Relaxed point defects in ZnGeSb2 (I-42d)

Each is one defect in a periodic cell, named by the atoms that it adds and removes. Nearby atoms may have rearranged, and its site needn't be the most stable one. Unless it was free, the lattice is the bulk crystal's, which may come from another functional.

Rh in place of one Zn atom (Ge12RhSb24Zn11, charge -1), relaxed in HSE06:
48
Lattice="3.0594 -9.1782 -6.081 3.0594 9.1782 -6.081 9.1782 -3.0594 6.081" pbc="T T T"
Zn 6.083 -3.022 -9.165
Sb 4.575 -4.598 -7.628
Sb 7.65 -1.537 -7.622
Sb 4.602 1.541 -7.606
Ge 6.108 -6.13 -6.069
Zn 9.183 -3.042 -6.068
Ge 12.322 -0.101 -6.072
Ge 6.128 -0.007 -6.099
Rh 3.086 9.128 -6.063
Sb 4.515 -7.719 -4.633
Sb 7.671 -4.602 -4.566
Sb 13.772 -4.46 -4.636
Sb 4.609 -1.558 -4.582
Sb 7.656 1.531 -4.567
Sb 4.576 4.631 -4.582
Sb 10.721 -1.538 -4.531
Zn 3.083 -6.131 -3.073
Zn 3.12 0.032 -3.13
Ge 6.11 3.071 -3.066
Zn 9.11 6.073 -3.073
Ge 6.115 -9.133 -3.025
Zn 9.181 -6.129 -3.02
Ge 6.136 -3.079 -3.047
Ge 12.222 -3.089 -2.99
Zn 9.201 0.025 -3.026
Sb 1.49 -1.3 -1.574
Sb 10.766 -10.983 -1.49
Sb 7.707 -7.698 -1.477
Sb 4.558 -4.58 -1.53
Sb 10.68 -4.601 -1.47
Sb 7.647 -1.518 -1.519
Sb 4.581 1.548 -1.536
Sb 10.707 1.592 -1.513
Sb 7.617 4.577 -1.503
Zn 12.23 -6.16 0.006
Zn 6.122 -6.121 -0.016
Ge 9.154 -3.055 0.014
Ge 3.01 -2.963 -0.031
Zn 6.104 0.009 -0.006
Zn 12.244 0.037 -0.034
Ge 9.151 3.067 0.054
Sb 7.62 -4.602 1.515
Sb 4.563 -1.491 1.533
Sb 10.713 -1.497 1.493
Sb 10.704 -7.66 1.551
Sb 7.622 1.494 1.556
Ge 9.206 -6.058 3.046
Ge 9.146 -0.092 3.086

Rh in place of one Zn atom (Ge12RhSb24Zn11, charge -2, atomic moments summing to 0.7 μB), relaxed in HSE06:
48
Lattice="3.0594 -9.1782 -6.081 3.0594 9.1782 -6.081 9.1782 -3.0594 6.081" pbc="T T T"
Rh 6.151 -0.04 -12.115
Zn 6.08 -3.046 -9.162
Sb 4.564 -4.59 -7.63
Sb 7.649 -1.533 -7.638
Sb 4.58 1.543 -7.621
Ge 6.088 -6.124 -6.075
Zn 9.184 -3.023 -6.082
Ge 6.116 -0.004 -6.12
Sb 13.815 -4.525 -4.658
Sb 4.467 -7.673 -4.632
Sb 7.66 -4.58 -4.582
Sb 4.589 -1.529 -4.571
Sb 10.745 -1.518 -4.564
Sb 7.642 1.517 -4.566
Sb 4.587 4.624 -4.591
Ge 6.079 -9.119 -3.075
Zn 3.071 -6.1 -3.06
Ge 6.126 -3.068 -3.055
Ge 12.253 -3.103 -3.054
Zn 3.063 0.014 -3.083
Ge 6.104 3.068 -3.067
Zn 9.163 -6.112 -3.032
Zn 9.202 0 -3.045
Zn 9.136 6.141 -3.048
Sb 10.799 -10.925 -1.461
Sb 7.655 -7.672 -1.504
Sb 4.582 -4.591 -1.518
Sb 10.695 -4.59 -1.497
Sb 7.636 -1.516 -1.518
Sb 1.454 -1.362 -1.524
Sb 4.57 1.54 -1.536
Sb 10.707 1.569 -1.53
Sb 7.62 4.597 -1.524
Ge 9.247 -9.244 -0.067
Ge 3.017 -2.99 -0.072
Zn 6.128 -6.117 0.004
Zn 12.227 -6.147 0.006
Ge 9.151 -3.067 0.002
Zn 6.088 0.006 -0.002
Zn 12.227 0.021 -0.02
Ge 9.15 3.069 0.016
Sb 10.683 -7.672 1.515
Sb 7.614 -4.58 1.543
Sb 4.545 -1.513 1.519
Sb 10.687 -1.509 1.509
Sb 7.611 1.525 1.529
Ge 9.211 -6.076 3.032
Ge 9.115 -0.055 3.063

Rh in place of one Zn atom (Ge12RhSb24Zn11, charge +3), relaxed in HSE06:
48
Lattice="3.0594 -9.1782 -6.081 3.0594 9.1782 -6.081 9.1782 -3.0594 6.081" pbc="T T T"
Zn 6.205 -3.043 -9.131
Ge 9.129 -0.045 -9.127
Zn 6.036 3.044 -9.13
Sb 4.564 -4.528 -7.657
Sb 7.63 -1.531 -7.558
Sb 4.584 1.535 -7.572
Ge 6.066 -6.124 -6.167
Zn 9.159 -3.098 -6.054
Zn 9.168 3.048 -6.074
Zn 3.048 3.069 -6.06
Ge 6.081 -0.007 -6.035
Ge 12.141 0.055 -6.003
Ge 6.193 6.059 -5.999
Sb 4.441 -7.741 -4.698
Sb 13.908 -4.488 -4.669
Sb 7.596 -4.635 -4.565
Sb 7.653 1.522 -4.566
Sb 4.548 -1.558 -4.524
Sb 10.673 -1.557 -4.537
Sb 4.604 4.557 -4.543
Zn 9.193 -6.121 -3.073
Ge 6.125 -3.061 -3.03
Ge 12.272 -3.037 -3.038
Zn 3.044 0.032 -3.041
Zn 9.136 -0.005 -3.036
Ge 6.142 3.034 -3.012
Ge 12.234 3.098 -2.985
Zn 9.214 6.09 -3.022
Sb 7.629 -7.619 -1.59
Sb 4.594 -4.625 -1.574
Sb 10.714 -4.6 -1.557
Sb 7.643 -1.525 -1.503
Sb 4.582 1.51 -1.526
Sb 10.724 1.494 -1.548
Sb 7.649 4.614 -1.52
Sb 10.689 -10.665 -1.422
Sb 1.579 -1.531 -1.408
Ge 9.238 3.076 -0.057
Zn 12.222 -6.11 -0.01
Ge 9.185 -3.061 -0.023
Zn 6.142 0.034 -0.005
Sb 10.692 -7.612 1.515
Sb 7.663 -4.591 1.502
Sb 4.636 -1.496 1.536
Sb 10.699 -1.541 1.512
Sb 7.69 1.567 1.501
Ge 9.194 -0.01 3.043
Rh 9.162 -3.058 5.93

Rh in place of one Zn atom (Ge12RhSb24Zn11, charge -3), loosely relaxed in HSE06:
48
Lattice="3.0594 -9.1782 -6.081 3.0594 9.1782 -6.081 9.1782 -3.0594 6.081" pbc="T T T"
Rh 6.135 -0.007 -12.14
Zn 6.096 -3.079 -9.127
Sb 4.579 -4.607 -7.597
Sb 7.666 -1.522 -7.64
Sb 4.584 1.539 -7.62
Zn 3.063 -3.08 -6.062
Zn 9.203 -3.003 -6.085
Ge 6.124 -0.006 -6.112
Ge 6.074 -6.144 -6.028
Sb 13.935 -4.558 -4.671
Sb 4.408 -7.695 -4.631
Sb 7.668 -4.557 -4.58
Sb 10.794 -1.513 -4.574
Sb 4.607 4.612 -4.582
Sb 4.586 -1.512 -4.541
Sb 7.655 1.513 -4.549
Ge 6.076 -9.08 -3.081
Ge 12.307 -3.133 -3.094
Zn 3.097 -6.092 -3.03
Zn 9.164 -6.082 -3.018
Ge 6.14 -3.059 -3.038
Zn 3.038 0.007 -3.02
Zn 9.235 -0.02 -3.046
Ge 6.115 3.067 -3.047
Sb 7.665 -7.65 -1.492
Sb 4.636 -4.613 -1.495
Sb 10.717 -4.574 -1.489
Sb 7.66 -1.513 -1.496
Sb 4.575 1.544 -1.509
Sb 10.716 1.569 -1.519
Sb 7.649 4.609 -1.523
Sb 10.8 -10.877 -1.434
Sb 1.466 -1.391 -1.415
Ge 9.267 -9.195 -0.075
Ge 3.059 -3.028 -0.075
Zn 6.175 -6.122 0.045
Ge 9.166 -3.076 0.033
Zn 6.102 0.014 0.015
Zn 12.231 0.009 -0.004
Ge 9.183 3.094 0.029
Sb 10.708 -7.666 1.537
Sb 4.537 -1.503 1.521
Sb 10.69 -1.502 1.547
Sb 7.621 1.558 1.529
Sb 7.627 -4.569 1.603
Ge 9.25 -6.069 3.073
Zn 6.088 -2.975 3.053
Ge 9.102 -0.028 3.074

B in place of one Zn atom (BGe12Sb24Zn11, charge -1), relaxed in r2SCAN:
48
Lattice="3.0594 -9.1782 -6.081 3.0594 9.1782 -6.081 9.1782 -3.0594 6.081" pbc="T T T"
Zn 6.196 -3.025 -9.206
Zn 6.069 3.038 -9.163
Sb 4.587 -4.527 -7.675
Sb 7.634 -1.538 -7.592
Sb 4.584 1.535 -7.573
Ge 6.042 -6.153 -6.163
Zn 9.222 -3.052 -6.134
Zn 3.097 3.107 -6.07
Ge 6.062 -0.049 -6.031
Zn 9.201 3.025 -5.893
Sb 4.319 -7.753 -4.744
Sb 7.66 -4.595 -4.681
Sb 13.962 -4.436 -4.694
Sb 10.701 -1.501 -4.6
Sb 4.662 4.627 -4.612
Sb 4.486 -1.586 -4.465
Sb 7.645 1.468 -4.502
Ge 5.993 -9.147 -3.141
Zn 9.115 -6.088 -3.087
Ge 6.147 -3.147 -3.056
Ge 12.278 -3.029 -3.118
Zn 9.199 -0.051 -3.01
Zn 2.957 0.011 -2.969
Ge 6.107 3.05 -3.045
Sb 7.43 -7.48 -1.617
Sb 4.78 -4.882 -1.587
Sb 10.737 -4.641 -1.582
Sb 7.639 -1.535 -1.503
Sb 4.589 1.482 -1.512
Sb 10.726 1.519 -1.525
Sb 7.684 4.573 -1.529
Sb 10.824 -10.873 -1.291
Sb 1.386 -1.292 -1.245
Ge 3.165 -3.099 -0.2
Ge 9.147 -9.085 -0.126
B 12.189 -12.197 -0.033
Zn 12.22 -6.154 0.01
Ge 9.216 -3.076 -0.034
Ge 9.238 3.069 0.014
Zn 6.121 -0.016 0.056
Sb 10.762 -1.513 1.488
Sb 10.668 -7.582 1.589
Sb 7.641 -4.54 1.553
Sb 4.588 -1.539 1.562
Sb 7.649 1.511 1.594
Zn 6.174 -3.011 3.106
Ge 9.192 -0.101 3.099
Ge 9.187 -5.976 3.15

B in place of one Zn atom (BGe12Sb24Zn11, charge -3), relaxed in r2SCAN:
48
Lattice="3.0594 -9.1782 -6.081 3.0594 9.1782 -6.081 9.1782 -3.0594 6.081" pbc="T T T"
Zn 6.235 -3.047 -9.221
Zn 6.022 2.961 -9.247
Sb 4.534 -4.483 -7.723
Sb 4.541 1.475 -7.673
Sb 7.673 -1.523 -7.629
Ge 6.033 -6.1 -6.203
Ge 6.057 -0.049 -6.112
Zn 9.149 -2.991 -6.019
Zn 9.035 3.079 -5.92
Sb 4.412 -7.801 -4.815
Sb 14.241 -4.409 -4.809
Sb 7.625 -4.605 -4.62
Sb 4.496 -1.626 -4.597
Sb 10.747 -1.519 -4.573
Sb 4.644 4.536 -4.598
Sb 7.623 1.404 -4.502
Ge 12.318 -3.225 -3.215
Zn 3.05 0.031 -3.163
Ge 6.061 -9.102 -3.122
Zn 9.163 -6.056 -3.006
Ge 6.085 -3.127 -3.037
Zn 9.202 -0.124 -3.004
Ge 6.154 3.036 -3.021
Zn 9.167 6.189 -2.685
Sb 7.417 -7.396 -1.571
Sb 4.598 -4.803 -1.59
Sb 10.624 -4.483 -1.485
Sb 7.583 -1.536 -1.462
Sb 1.552 -1.349 -1.471
Sb 4.56 1.491 -1.549
Sb 10.712 1.498 -1.549
Sb 7.62 4.558 -1.347
Sb 10.941 -10.896 -1.188
Ge 9.06 -9.143 -0.22
B 0.252 -0.089 -0.195
Zn 12.081 -6.16 -0.074
Ge 3.157 -3.046 -0.055
Zn 12.258 -0.018 -0.065
Ge 8.974 -3.178 0.101
Zn 6.119 0.061 0.062
Ge 9.367 3.109 0.063
Sb 10.677 -1.542 1.41
Sb 10.605 -7.658 1.486
Sb 7.69 1.56 1.613
Sb 7.378 -4.562 1.728
Sb 4.7 -1.504 1.67
Ge 9.142 -6.03 3.066
Ge 9.182 -0.127 3.083

B in place of one Zn atom (BGe12Sb24Zn11, charge -2, atomic moments summing to 0.5 μB), relaxed in r2SCAN:
48
Lattice="3.0594 -9.1782 -6.081 3.0594 9.1782 -6.081 9.1782 -3.0594 6.081" pbc="T T T"
Zn 6.2 -3.017 -9.202
Sb 4.572 -4.525 -7.693
Sb 7.65 -1.544 -7.58
Sb 4.6 1.563 -7.563
Ge 6.052 -6.125 -6.156
Zn 9.258 -3.035 -6.136
Zn 3.064 3.102 -6.079
Ge 6.063 -0.045 -6.039
Zn 9.173 3.029 -5.896
Sb 4.348 -7.78 -4.769
Sb 7.692 -4.57 -4.686
Sb 14.006 -4.418 -4.693
Sb 10.725 -1.492 -4.611
Sb 4.638 4.618 -4.622
Sb 4.489 -1.591 -4.472
Sb 7.632 1.466 -4.494
Ge 5.997 -9.152 -3.137
Zn 3.033 -6.165 -3.116
Zn 9.117 -6.091 -3.085
Ge 6.161 -3.144 -3.061
Ge 12.312 -3.014 -3.119
Zn 9.193 -0.07 -3.022
Zn 2.974 0.025 -2.982
Ge 6.099 3.062 -3.049
Sb 7.42 -7.464 -1.619
Sb 4.774 -4.88 -1.607
Sb 10.744 -4.627 -1.586
Sb 7.634 -1.534 -1.489
Sb 4.595 1.494 -1.514
Sb 10.707 1.506 -1.538
Sb 7.682 4.574 -1.537
Sb 10.804 -10.906 -1.254
Sb 1.396 -1.267 -1.252
Ge 3.141 -3.094 -0.204
Ge 9.145 -9.077 -0.133
B 12.201 -12.218 -0.018
Zn 12.216 -6.162 0.001
Ge 9.205 -3.091 -0.026
Ge 9.237 3.07 0.039
Zn 6.107 -0.004 0.07
Sb 10.74 -1.514 1.498
Sb 10.676 -7.582 1.594
Sb 7.624 -4.553 1.564
Sb 4.579 -1.546 1.553
Sb 7.641 1.478 1.617
Zn 6.158 -3.006 3.113
Ge 9.156 -0.128 3.128
Ge 9.186 -5.989 3.158

B in place of one Zn atom (BGe32Sb64Zn31, charge +1), relaxed in r2SCAN:
128
Lattice="0 -12.2376 -12.1621 -12.2376 0 -12.1621 12.2376 0 -12.1621" pbc="T T T"
B 0.001 -12.23 -36.469
Sb -1.535 -10.671 -31.903
Ge -6.114 -12.236 -30.405
Ge -0.002 -12.231 -30.385
Ge 6.113 -12.235 -30.404
Sb -4.561 -10.705 -28.884
Sb 1.561 -10.701 -28.88
Sb -1.553 -7.645 -28.879
Zn -3.06 -12.232 -27.36
Ge 0.001 -9.177 -27.355
Ge 6.114 -9.183 -27.36
Sb -7.637 -10.735 -25.858
Sb -1.52 -4.616 -25.86
Sb -1.528 -10.734 -25.844
Sb 4.585 -10.735 -25.843
Sb -4.587 -7.614 -25.834
Sb 1.535 -7.624 -25.843
Zn -6.115 -12.231 -24.322
Zn 0.001 -12.234 -24.323
Ge -3.053 -9.177 -24.321
Ge 3.06 -9.181 -24.315
Ge 9.219 -9.227 -24.284
Zn -6.119 -6.118 -24.302
Zn 0.005 -6.119 -24.328
Ge 3.013 -3.003 -24.281
Sb -10.895 -10.82 -22.927
Sb -1.343 -1.406 -22.929
Sb -4.613 -10.702 -22.806
Sb 1.504 -10.709 -22.804
Sb 7.61 -10.708 -22.793
Sb -7.673 -7.689 -22.81
Sb -1.496 -7.647 -22.808
Sb 4.619 -7.644 -22.815
Sb 1.503 -4.595 -22.797
Sb -4.567 -4.548 -22.807
Ge -3.057 -12.232 -21.282
Ge 9.228 -12.211 -21.319
Zn -6.128 -9.177 -21.292
Zn 0.005 -9.176 -21.287
Zn 6.114 -9.163 -21.277
Zn 12.2 -9.197 -21.304
Ge -3.053 -6.118 -21.282
Ge 3.07 -6.119 -21.275
Ge 9.165 -6.108 -21.277
Zn 6.123 -3.062 -21.279
Zn 0.032 -3.025 -21.299
Ge 3.005 -0.018 -21.319
Sb -7.686 -10.67 -19.791
Sb -1.529 -10.675 -19.768
Sb 4.593 -10.682 -19.771
Sb -10.706 -7.685 -19.783
Sb -4.595 -7.673 -19.773
Sb 1.532 -7.672 -19.768
Sb 7.645 -7.666 -19.759
Sb -7.644 -4.564 -19.774
Sb 4.593 -4.56 -19.76
Sb -1.533 -4.548 -19.78
Sb -4.555 -1.562 -19.793
Sb 1.532 -1.556 -19.737
Zn 3.074 -9.166 -18.256
Zn 9.164 -3.063 -18.255
Zn -9.184 -9.168 -18.24
Zn -3.064 -9.179 -18.247
Zn 9.168 -9.161 -18.231
Ge -6.119 -6.117 -18.244
Ge 0.002 -6.124 -18.234
Ge 6.119 -6.113 -18.233
Zn -3.055 -3.061 -18.241
Zn 3.069 -3.068 -18.23
Sb 1.566 -10.703 -16.751
Sb -4.552 -10.701 -16.709
Sb -1.563 -7.677 -16.698
Sb -7.674 -7.641 -16.722
Sb 4.564 -7.645 -16.724
Sb -10.676 -4.556 -16.7
Sb -4.566 -4.591 -16.724
Sb 1.552 -4.587 -16.716
Sb 7.676 -4.586 -16.722
Sb -7.686 -1.532 -16.709
Sb -1.562 -1.528 -16.719
Sb 4.56 -1.528 -16.719
Zn 3.026 -12.207 -15.181
Ge 0.022 -9.238 -15.16
Ge 6.126 -9.165 -15.2
Zn -9.183 -6.112 -15.199
Zn -3.059 -6.119 -15.202
Zn 3.068 -6.111 -15.207
Zn 9.171 -6.12 -15.204
Ge -6.118 -3.052 -15.198
Ge -0.004 -3.055 -15.194
Ge 6.114 -3.067 -15.198
Zn 3.056 -0.002 -15.198
Zn 9.211 -0.028 -15.182
Sb -4.551 -7.669 -13.689
Sb 1.522 -7.616 -13.7
Sb -7.692 -4.563 -13.687
Sb -1.537 -4.609 -13.685
Sb 4.59 -4.619 -13.672
Sb -4.589 -1.498 -13.682
Sb 1.525 -1.5 -13.681
Sb 7.639 -1.498 -13.692
Sb -1.402 -10.895 -13.547
Sb -10.839 -1.337 -13.546
Ge 3.004 -9.225 -12.203
Zn -6.12 -6.115 -12.183
Zn -0.004 -6.111 -12.171
Ge -3.059 -3.051 -12.156
Ge 3.054 -3.057 -12.16
Ge 9.234 -3.01 -12.199
Zn 6.113 0 -12.161
Sb -4.621 -4.583 -10.654
Sb -1.508 -7.632 -10.641
Sb 1.496 -4.586 -10.646
Sb -7.615 -1.521 -10.633
Sb -1.503 -1.523 -10.645
Sb 4.613 -1.532 -10.645
Ge 3.052 -6.117 -9.123
Zn -0.004 -3.053 -9.126
Zn 6.124 -3.056 -9.129
Ge 3.059 -0.001 -9.12
Sb -1.533 -4.557 -7.607
Sb 1.532 -1.559 -7.608
Sb -4.592 -1.549 -7.609
Ge -0.004 -6.108 -6.074
Zn 3.065 -3.056 -6.086
Ge 0.002 0.001 -6.09
Sb -1.564 -1.53 -4.587
Ge -0.021 -2.996 -2.997

B in place of one Zn atom (BGe32Sb64Zn31, atomic moments summing to 0.5 μB), loosely relaxed in r2SCAN:
128
Lattice="0 -12.2376 -12.1621 -12.2376 0 -12.1621 12.2376 0 -12.1621" pbc="T T T"
Ge 3.011 -12.236 -33.49
Sb -1.532 -10.656 -31.925
Ge 0.005 -12.223 -30.412
Sb -4.562 -10.696 -28.895
Sb 1.564 -10.696 -28.896
Sb -1.552 -7.639 -28.891
Zn -3.053 -12.224 -27.376
Zn 3.064 -12.233 -27.376
Ge 0.006 -9.17 -27.368
Sb -7.646 -10.711 -25.856
Sb -1.524 -10.725 -25.855
Sb 4.595 -10.728 -25.857
Sb 1.539 -7.615 -25.855
Sb -1.529 -4.603 -25.86
Sb -4.588 -7.605 -25.844
Zn -6.117 -12.214 -24.336
Zn 0.004 -12.23 -24.335
Zn 6.125 -12.234 -24.336
Ge -3.051 -9.165 -24.328
Ge 3.066 -9.174 -24.329
Ge 9.228 -9.229 -24.296
Zn -6.114 -6.108 -24.31
Zn 0.01 -6.103 -24.342
Ge -3.017 -3.026 -24.321
Sb -10.873 -10.829 -22.962
Sb -1.349 -1.392 -22.957
Sb -4.611 -10.693 -22.814
Sb 1.507 -10.702 -22.815
Sb 7.617 -10.702 -22.801
Sb -7.627 -7.648 -22.81
Sb -1.49 -7.633 -22.817
Sb 4.625 -7.638 -22.824
Sb -4.595 -4.578 -22.803
Sb 1.511 -4.578 -22.812
Ge -3.056 -12.226 -21.289
Ge 3.064 -12.232 -21.291
Ge 9.237 -12.211 -21.332
Zn -6.117 -9.163 -21.289
Zn 0.009 -9.165 -21.294
Zn 6.12 -9.158 -21.286
Ge -3.051 -6.113 -21.285
Ge 3.073 -6.109 -21.287
Zn 0.033 -2.997 -21.326
Sb -7.679 -10.662 -19.799
Sb -1.525 -10.668 -19.777
Sb 4.596 -10.675 -19.781
Sb -10.702 -7.685 -19.806
Sb -4.573 -7.677 -19.766
Sb 1.542 -7.664 -19.777
Sb 7.653 -7.659 -19.77
Sb 4.596 -4.55 -19.769
Sb -7.652 -4.549 -19.77
Sb -1.522 -4.53 -19.805
Sb -4.546 -1.553 -19.807
Sb 1.549 -1.553 -19.754
Ge 0.006 -12.228 -18.256
Ge 6.124 -12.235 -18.251
Zn -9.182 -9.16 -18.255
Zn 3.081 -9.158 -18.263
Ge -6.112 -6.11 -18.258
Zn -3.045 -3.051 -18.26
Ge -6.111 -12.216 -18.242
Zn -3.05 -9.176 -18.236
Zn 9.175 -9.161 -18.24
Ge 0.005 -6.11 -18.247
Ge 6.126 -6.103 -18.242
Zn 3.076 -3.05 -18.235
Sb 1.577 -10.696 -16.758
Sb -4.53 -10.698 -16.699
Sb -1.541 -7.678 -16.706
Sb -7.667 -7.633 -16.736
Sb 4.57 -7.634 -16.731
Sb -4.558 -4.583 -16.74
Sb 1.564 -4.576 -16.731
Sb 7.683 -4.578 -16.725
Sb -10.684 -4.544 -16.702
Sb -7.69 -1.521 -16.706
Sb -1.552 -1.517 -16.738
Sb 4.578 -1.522 -16.729
Zn 3.024 -12.197 -15.173
Ge -6.113 -9.172 -15.21
Ge 0.037 -9.231 -15.16
Ge 6.126 -9.163 -15.203
Zn -9.178 -6.103 -15.214
Zn -3.048 -6.116 -15.223
Zn 3.072 -6.097 -15.215
Zn 9.178 -6.116 -15.208
Ge 6.123 -3.053 -15.198
Ge -6.112 -3.045 -15.211
Ge 0.004 -3.045 -15.21
Zn 9.224 -0.019 -15.163
Sb -4.541 -7.659 -13.701
Sb 1.543 -7.613 -13.707
Sb -7.688 -4.552 -13.699
Sb -1.53 -4.602 -13.701
Sb 4.601 -4.616 -13.682
Sb -4.587 -1.485 -13.694
Sb 1.534 -1.494 -13.695
Sb 7.658 -1.506 -13.685
Sb -1.378 -10.899 -13.551
Sb -10.85 -1.314 -13.548
B 0 -12.219 -12.16
Ge 3.026 -9.19 -12.167
Zn -6.115 -6.107 -12.195
Zn 0.004 -6.109 -12.189
Ge 3.062 -3.054 -12.169
Ge -3.057 -3.044 -12.172
Ge -9.217 -2.978 -12.129
Sb -1.501 -7.628 -10.656
Sb -4.619 -4.573 -10.663
Sb 1.501 -4.585 -10.659
Sb -1.501 -1.518 -10.654
Sb 4.622 -1.525 -10.656
Sb -7.607 -1.504 -10.635
Zn -0.018 -9.206 -9.177
Ge -3.066 -6.101 -9.129
Ge 3.064 -6.109 -9.132
Zn 0 -3.052 -9.136
Zn 6.125 -3.056 -9.13
Zn -6.112 -3.049 -9.124
Sb -1.535 -4.548 -7.614
Sb 1.535 -1.554 -7.615
Sb -4.589 -1.541 -7.614
Ge 0.002 -6.105 -6.087
Zn -3.072 -3.052 -6.097
Zn 3.062 -3.046 -6.08
Sb -1.566 -1.519 -4.59
Ge -0.026 -2.985 -2.993

B in place of one Zn atom (BGe12Sb24Zn11, charge +1), relaxed in HSE06:
48
Lattice="3.0594 -9.1782 -6.081 3.0594 9.1782 -6.081 9.1782 -3.0594 6.081" pbc="T T T"
Zn 6.146 -3.006 -9.16
Ge 9.107 -0.028 -9.169
Zn 6.067 3.034 -9.163
Sb 4.58 -4.556 -7.639
Sb 7.632 -1.547 -7.565
Sb 4.583 1.54 -7.584
Ge 6.054 -6.164 -6.156
Zn 9.151 -3.109 -6.052
Ge 12.252 -0.053 -6.052
Ge 6.085 -0.009 -6.067
Zn 3.071 3.089 -6.084
Ge 6.089 6.17 -6.053
Sb 4.402 -7.767 -4.708
Sb 13.946 -4.449 -4.708
Sb 7.57 -4.66 -4.555
Sb 7.647 1.521 -4.574
Sb 4.538 -1.531 -4.523
Sb 10.679 -1.549 -4.54
Sb 4.592 4.6 -4.541
Zn 9.172 -6.127 -3.051
Ge 12.306 -3.037 -3.102
Ge 6.133 3.051 -3.051
Ge 6.103 -3.06 -3.048
Zn 3.018 0.027 -3.001
Zn 9.158 0.001 -3.043
Zn 9.218 6.085 -3.006
Sb 7.647 -7.688 -1.552
Sb 10.755 -4.606 -1.583
Sb 4.536 -4.569 -1.548
Sb 7.639 -1.53 -1.516
Sb 4.606 1.514 -1.521
Sb 10.718 1.52 -1.54
Sb 7.644 4.579 -1.501
Sb 10.851 -10.868 -1.38
Sb 1.387 -1.348 -1.368
Ge 9.22 -3.06 -0.056
B 12.235 -12.223 -0.007
Zn 6.106 -6.118 -0.028
Zn 12.236 -6.117 -0.01
Zn 6.153 0.027 0.024
Ge 9.249 3.083 -0.026
Sb 10.688 -7.607 1.54
Sb 7.656 -4.565 1.479
Sb 10.733 -1.534 1.496
Sb 4.62 -1.518 1.561
Sb 7.707 1.548 1.566
Ge 9.149 -6.049 3.073
Ge 9.221 -0.059 3.067

B in place of one Zn atom (BGe12Sb24Zn11, atomic moments summing to 0.5 μB), relaxed in HSE06:
48
Lattice="3.0594 -9.1782 -6.081 3.0594 9.1782 -6.081 9.1782 -3.0594 6.081" pbc="T T T"
Zn 6.174 -3.002 -9.178
Ge 9.101 0.006 -9.177
Sb 4.593 -4.543 -7.649
Sb 7.638 -1.526 -7.57
Sb 4.595 1.546 -7.596
Ge 6.056 -6.158 -6.158
Zn 9.163 -3.088 -6.062
Ge 6.078 -0.009 -6.057
Ge 12.22 -0.02 -6.114
Zn 3.093 3.105 -6.092
Zn 9.153 3.062 -6.094
Sb 4.39 -7.755 -4.723
Sb 13.956 -4.432 -4.712
Sb 7.592 -4.647 -4.582
Sb 7.643 1.52 -4.557
Sb 4.633 4.61 -4.556
Sb 4.534 -1.54 -4.504
Sb 10.674 -1.522 -4.545
Zn 2.997 -6.115 -3.113
Zn 9.163 -6.125 -3.052
Ge 12.298 -3.023 -3.113
Ge 6.11 -3.09 -3.045
Zn 2.983 0.016 -2.979
Zn 9.149 -0.008 -3.021
Ge 6.131 3.053 -3.035
Sb 7.581 -7.627 -1.553
Sb 4.576 -4.636 -1.552
Sb 10.757 -4.603 -1.586
Sb 7.619 -1.534 -1.502
Sb 4.604 1.503 -1.51
Sb 10.721 1.529 -1.543
Sb 7.662 4.583 -1.497
Sb 10.906 -10.866 -1.342
Sb 1.347 -1.342 -1.332
Ge 9.216 -3.06 -0.054
Zn 12.23 -6.124 0
Ge 3.084 -3.011 -0.015
Ge 9.255 3.083 -0.013
Zn 6.135 0.013 0.065
Sb 10.636 -7.588 1.529
Sb 7.631 -4.558 1.471
Sb 10.751 -1.525 1.477
Sb 4.632 -1.528 1.614
Sb 7.718 1.539 1.582
Ge 9.136 -6.019 3.073
Zn 6.211 -3.07 3.121
Ge 9.241 -0.072 3.073
B 9.184 -3.034 6.063

B in place of one Zn atom (BGe12Sb24Zn11, charge -1), relaxed in HSE06:
48
Lattice="3.0594 -9.1782 -6.081 3.0594 9.1782 -6.081 9.1782 -3.0594 6.081" pbc="T T T"
Zn 6.193 -3.029 -9.205
Zn 6.078 3.04 -9.171
Sb 4.581 -4.551 -7.668
Sb 7.635 -1.518 -7.594
Sb 4.583 1.526 -7.577
Ge 6.037 -6.164 -6.169
Zn 9.215 -3.048 -6.122
Zn 3.09 3.105 -6.064
Ge 6.064 -0.043 -6.042
Zn 9.185 3.034 -5.909
Sb 4.336 -7.766 -4.755
Sb 7.627 -4.61 -4.678
Sb 13.95 -4.431 -4.705
Sb 10.729 -1.495 -4.597
Sb 4.679 4.621 -4.601
Sb 4.523 -1.58 -4.473
Sb 7.62 1.47 -4.507
Ge 5.993 -9.144 -3.137
Zn 9.109 -6.099 -3.086
Ge 6.151 -3.146 -3.059
Ge 12.283 -3.025 -3.118
Zn 9.19 -0.054 -3.016
Zn 2.958 0 -2.968
Ge 6.109 3.05 -3.038
Sb 7.422 -7.503 -1.609
Sb 4.765 -4.838 -1.586
Sb 10.743 -4.625 -1.59
Sb 7.631 -1.559 -1.502
Sb 4.591 1.496 -1.514
Sb 10.726 1.535 -1.53
Sb 7.681 4.565 -1.526
Sb 10.853 -10.867 -1.283
Sb 1.366 -1.306 -1.243
Ge 3.152 -3.084 -0.18
Ge 9.158 -9.088 -0.125
B 12.196 -12.204 -0.026
Zn 12.217 -6.15 0.017
Ge 9.216 -3.082 -0.042
Ge 9.244 3.076 0.003
Zn 6.123 -0.012 0.063
Sb 7.661 -4.543 1.544
Sb 10.736 -1.528 1.488
Sb 10.648 -7.579 1.596
Sb 4.568 -1.534 1.571
Sb 7.691 1.52 1.594
Ge 9.183 -5.977 3.149
Zn 6.187 -3.006 3.108
Ge 9.202 -0.106 3.101
